Relaxed surfaces of SrGeO3 (Pm-3m)

Miller indices refer to the conventional cell with roughly a = 3.8 Å. A slab's termination, or an adsorbate's site, needn't be the most stable one. Unless it was free, the lattice is the bulk crystal's, which may come from another functional.

A (211) slab (7 Ge, 21 O and 7 Sr atoms), relaxed in r2SCAN:
35
Lattice="5.3693 0 0 0 6.5761 0 0 0 26.2499" pbc="T T F"
O 0.114 6.406 7.31
Sr 0.074 2.074 8.303
O 2.758 2.057 8.574
Ge 0.066 5.407 8.654
O 4.047 4.424 9.095
O 1.367 4.339 9.16
Ge 2.761 3.222 9.917
O 0.083 0.047 10.021
Sr 2.759 0.035 10.039
O 4.162 2.229 10.804
O 1.429 2.195 10.863
O 2.769 4.407 11.489
Ge 0.083 1.139 11.581
Sr 0.082 4.349 11.612
O 4.096 0.009 12.347
O 1.417 6.573 12.363
O 0.063 2.192 13.125
Sr 2.769 2.192 13.125
Ge 2.762 5.48 13.125
O 1.417 4.387 13.887
O 4.096 4.375 13.903
Sr 0.082 0.035 14.638
Ge 0.083 3.245 14.669
O 2.769 6.553 14.761
O 1.429 2.189 15.387
O 4.162 2.155 15.446
O 0.083 4.337 16.229
Sr 2.759 4.349 16.21
Ge 2.761 1.162 16.333
O 1.367 0.045 17.09
O 4.047 6.536 17.155
Ge 0.066 5.553 17.596
O 2.758 2.327 17.676
Sr 0.074 2.31 17.947
O 0.114 4.554 18.94

A (210) slab (14 Ge, 42 O and 14 Sr atoms), relaxed in r2SCAN:
70
Lattice="7.5934 0 0 0 8.4897 0 0 0 27.2855" pbc="T T F"
O 6.767 2.441 7.489
O 1.7 4.135 7.715
Sr 7.533 8.48 7.764
O 3.939 2.872 8.377
Ge 2.151 2.777 8.62
O 5.853 6.779 8.577
O 1.76 6.95 8.571
Ge 5.598 2.419 8.699
Sr 3.715 5.526 8.756
O 1.674 1.157 8.942
Sr 0.07 5.168 9.28
O 5.74 0.852 9.485
O 5.922 3.47 10.118
Ge 1.918 7.555 10.238
Ge 5.684 7.585 10.201
O 3.788 7.652 10.231
O 1.901 3.333 10.334
O 0.038 7.749 10.349
O 1.936 5.896 11.063
O 5.731 5.951 11.141
Sr 0.06 1.68 11.158
Sr 3.822 1.653 11.179
O 1.987 0.055 11.875
O 3.872 4.179 11.932
Ge 1.959 4.257 11.945
Ge 5.739 4.273 11.919
O 5.653 8.479 11.944
O 0.03 4.252 11.96
O 5.747 2.527 12.763
O 1.931 2.554 12.827
Sr 0.03 6.781 12.782
Sr 3.839 6.765 12.774
O 0.034 0.812 13.603
Ge 5.729 0.826 13.613
O 1.951 5.117 13.613
Ge 1.932 0.872 13.673
O 3.83 0.885 13.683
O 5.747 5.07 13.672
Sr 0.043 3.423 14.511
Sr 3.826 3.407 14.504
O 5.727 7.634 14.459
O 1.951 7.661 14.522
O 1.856 1.709 15.341
O 3.827 5.935 15.325
Ge 5.756 5.931 15.341
O 5.784 1.643 15.41
Ge 1.942 5.915 15.366
O 0.076 6.009 15.354
Sr 0.025 0.045 16.107
Sr 3.857 0.018 16.128
O 1.935 4.237 16.144
O 5.732 4.292 16.223
O 3.835 2.438 16.937
Ge 5.715 2.632 17.047
O 5.698 6.855 16.952
O 7.584 2.535 17.055
Ge 1.888 2.603 17.084
O 2.126 6.718 17.168
O 1.944 0.846 17.8
Sr 3.866 5.019 18.006
O 5.47 0.541 18.344
Sr 7.511 4.661 18.529
Ge 1.801 7.769 18.586
O 5.557 3.238 18.714
O 2.057 3.409 18.708
Ge 5.947 7.41 18.665
O 0.142 7.316 18.908
Sr 3.736 1.708 19.522
O 5.497 6.053 19.57
O 2.971 7.746 19.796

A (110) slab (12 Ge, 36 O and 12 Sr atoms), relaxed in r2SCAN:
60
Lattice="5.3693 0 0 0 7.5934 0 0 0 31.508" pbc="T T F"
O 1.266 1.898 7.878
O 4.103 5.695 7.878
Sr 0 0 8.8
Sr 0 3.797 8.8
O 2.685 0 9.078
Ge 2.481 1.898 9.127
O 2.685 3.797 9.078
Ge 2.888 5.695 9.127
O 4.152 1.898 10.072
O 1.218 5.695 10.072
O 1.457 1.898 10.626
O 3.912 5.695 10.626
O 0 0 11.694
Sr 2.685 0 11.734
Ge 5.348 1.898 11.697
O 0 3.797 11.694
Sr 2.685 3.797 11.734
Ge 0.021 5.695 11.697
O 3.92 1.898 12.904
O 1.449 5.695 12.904
O 1.228 1.898 13.213
O 4.141 5.695 13.213
Sr 0 0 14.4
O 2.685 0 14.411
Ge 2.662 1.898 14.414
Sr 0 3.797 14.4
O 2.685 3.797 14.411
Ge 2.707 5.695 14.414
O 4.116 1.898 15.617
O 1.253 5.695 15.617
O 1.431 1.898 15.891
O 3.938 5.695 15.891
O 0 0 17.097
Sr 2.685 0 17.108
Ge 5.347 1.898 17.094
O 0 3.797 17.097
Sr 2.685 3.797 17.108
Ge 0.023 5.695 17.094
O 3.913 1.898 18.295
O 1.456 5.695 18.295
O 1.235 1.898 18.604
O 4.134 5.695 18.604
Sr 0 0 19.774
O 2.685 0 19.814
Ge 2.663 1.898 19.811
Sr 0 3.797 19.774
O 2.685 3.797 19.814
Ge 2.706 5.695 19.811
O 4.141 1.898 20.882
O 1.228 5.695 20.882
O 1.467 1.898 21.436
O 3.902 5.695 21.436
O 0 0 22.43
Ge 5.166 1.898 22.381
O 0 3.797 22.43
Ge 0.203 5.695 22.381
Sr 2.685 0 22.708
Sr 2.685 3.797 22.708
O 3.951 1.898 23.63
O 1.419 5.695 23.63

A (100) slab (4 Ge, 12 O and 4 Sr atoms), relaxed in r2SCAN with the first 10 atoms held:
20
Lattice="3.7967 0 0 0 3.7967 0 0 0 28.6884" pbc="T T F"
Sr 0 0 11.497
O 1.898 1.898 11.497
O 1.898 0 13.395
O 0 1.898 13.395
Ge 1.898 1.898 13.395
Sr 0 0 15.293
O 1.898 1.898 15.293
O 1.898 0 17.192
O 0 1.898 17.192
Ge 1.898 1.898 17.192
O 1.898 1.898 7.684
Sr 0 0 7.822
O 1.898 0 9.592
O 0 1.898 9.592
Ge 1.898 1.898 9.561
O 1.898 1.898 19.096
Sr 0 0 19.164
Ge 1.898 1.898 20.932
O 1.898 0 21.009
O 0 1.898 21.009

A (100) slab (8 Ge, 24 O and 8 Sr atoms), relaxed in r2SCAN:
40
Lattice="3.7967 0 0 0 7.5934 0 0 0 30.5868" pbc="T T F"
Sr 0 7.499 7.619
O 1.898 1.384 7.882
O 1.898 6.021 7.884
Ge 1.898 1.956 9.505
Ge 1.898 5.446 9.505
O 0 1.588 9.729
O 0 5.813 9.73
O 1.898 3.701 9.762
O 1.898 1.668 11.462
Sr 0 3.702 11.491
O 1.898 5.734 11.463
Sr 0 7.498 11.586
O 1.898 3.701 13.316
O 0 1.823 13.406
Ge 1.898 1.795 13.38
O 0 5.58 13.406
Ge 1.898 5.608 13.38
O 1.898 7.499 13.454
O 1.898 1.803 15.294
Sr 0 3.702 15.275
O 1.898 5.6 15.293
Sr 0 7.498 15.312
O 1.898 3.702 17.133
O 0 1.783 17.18
Ge 1.898 1.811 17.207
O 0 5.62 17.181
Ge 1.898 5.592 17.207
O 1.898 7.498 17.27
Sr 0 3.701 19
O 1.898 1.938 19.124
O 1.898 5.465 19.125
Sr 0 7.498 19.095
O 1.898 7.498 20.825
O 0 2.016 20.856
O 0 5.385 20.858
Ge 1.898 1.65 21.081
Ge 1.898 5.753 21.082
O 1.898 2.225 22.703
O 1.898 5.18 22.705
Sr 0 3.702 22.967

A (211) slab (11 Ge, 33 O and 11 Sr atoms), relaxed in r2SCAN with the first 23 atoms held:
55
Lattice="5.3693 0 0 0 6.5761 0 0 0 32.4499" pbc="T T F"
O 0 2.192 13.125
Sr 2.685 2.192 13.125
Ge 2.685 5.48 13.125
O 1.342 4.384 13.9
O 4.027 4.384 13.9
Sr 0 0 14.675
O 2.685 0 14.675
Ge 0 3.288 14.675
O 1.342 2.192 15.45
O 4.027 2.192 15.45
Ge 2.685 1.096 16.225
O 0 4.384 16.225
Sr 2.685 4.384 16.225
O 1.342 0 17
O 4.027 0 17
Sr 0 2.192 17.775
O 2.685 2.192 17.775
Ge 0 5.48 17.775
O 1.342 4.384 18.55
O 4.027 4.384 18.55
O 0 0 19.325
Sr 2.685 0 19.325
Ge 2.685 3.288 19.325
O 0.015 6.391 7.301
Sr 0.005 2.062 8.304
O 2.688 2.049 8.575
Ge 5.365 5.4 8.653
O 1.324 4.36 9.149
O 4.003 4.395 9.127
Ge 2.686 3.21 9.92
Sr 2.683 0.025 10.041
O 0.003 0.051 10.006
O 1.334 2.197 10.848
O 4.066 2.214 10.828
O 2.688 4.394 11.505
Ge 0.002 1.126 11.585
Sr 0.001 4.342 11.604
O 1.338 6.563 12.343
O 4.025 6.571 12.337
O 1.338 2.205 20.107
O 4.025 2.197 20.113
Sr 0.001 4.426 20.846
Ge 0.002 1.066 20.865
O 2.688 4.374 20.945
O 1.334 6.571 21.602
O 4.066 6.554 21.622
O 0.003 2.141 22.444
Sr 2.683 2.167 22.409
Ge 2.686 5.558 22.53
O 1.324 4.408 23.301
O 4.003 4.373 23.323
Ge 5.365 3.368 23.797
O 2.688 0.143 23.875
Sr 0.005 0.13 24.146
O 0.015 2.377 25.149
